Relaxed crystal structures

CsYZnTe3 (R3m), relaxed in r2SCAN:
{"group": "R3m", "cell": {"a": 4.454, "c": 37.697}, "sites": [["Cs", "3a", 0, 0, 0.5922], ["Y", "3a", 0, 0, 0.3783], ["Zn", "3a", 0, 0, 0.8266], ["Te", "3a", 0, 0, -0.001], ["Te", "3a", 0, 0, 0.7564], ["Te", "3a", 0, 0, 0.1831]]}

CsZn2AlTe4 (Cmc21), relaxed in r2SCAN:
{"group": "Cmc2_1", "cell": {"a": 4.325, "b": 35.008, "c": 7.185}, "sites": [["Cs", "4a", 0, 0.2228, 0.385], ["Al", "4a", 0, 0.6428, -0.0012], ["Zn", "4a", 0, 0.0376, -0.016], ["Zn", "4a", 0, 0.5705, 0.4675], ["Te", "4a", 0, 0.0331, 0.3532], ["Te", "4a", 0, 0.573, 0.8477], ["Te", "4a", 0, 0.64, 0.3536], ["Te", "4a", 0, 0.1813, 0.8766]]}

CsZn2AlTe4 (P2), relaxed in r2SCAN:
{"group": "P2", "cell": {"a": 6.234, "b": 6.246, "c": 8.661, "beta": 110.87}, "sites": [["Cs", "1d", 0.5, 0.75, 0.5], ["Al", "1a", 0, 0.0031, 0], ["Zn", "1a", 0, 0.4971, 0], ["Zn", "1c", 0.5, 0.0049, 0], ["Te", "2e", 0.3382, 0.2414, 0.1915], ["Te", "2e", 0.8519, 0.7569, 0.1873]]}

Cs2ZnSiTe4 (C222), relaxed in r2SCAN:
{"group": "C222", "cell": {"a": 15.845, "b": 6.056, "c": 6.031}, "sites": [["Cs", "4k", 0.25, 0.25, 0.7419], ["Si", "2a", 0, 0, 0], ["Zn", "2c", 0.5, 0, 0.5], ["Te", "8l", 0.0962, 0.2381, 0.2367]]}

CsLaZn3Te5 (R3m), relaxed in r2SCAN:
{"group": "R3m", "cell": {"a": 4.466, "c": 59.511}, "sites": [["Cs", "3a", 0, 0, 0.6197], ["La", "3a", 0, 0, 0.3648], ["Zn", "3a", 0, 0, 0.7744], ["Zn", "3a", 0, 0, 0.4992], ["Zn", "3a", 0, 0, 0.2238], ["Te", "3a", 0, 0, -0.0005], ["Te", "3a", 0, 0, 0.7297], ["Te", "3a", 0, 0, 0.4545], ["Te", "3a", 0, 0, 0.1794], ["Te", "3a", 0, 0, 0.9054]]}

CsZn3ScTe5 (R3m), relaxed in r2SCAN:
{"group": "R3m", "cell": {"a": 4.335, "c": 58.428}, "sites": [["Cs", "3a", 0, 0, 0.6183], ["Sc", "3a", 0, 0, 0.3606], ["Zn", "3a", 0, 0, 0.7662], ["Zn", "3a", 0, 0, 0.493], ["Zn", "3a", 0, 0, 0.2197], ["Te", "3a", 0, 0, -0.0002], ["Te", "3a", 0, 0, 0.7208], ["Te", "3a", 0, 0, 0.4477], ["Te", "3a", 0, 0, 0.1746], ["Te", "3a", 0, 0, 0.9026]]}
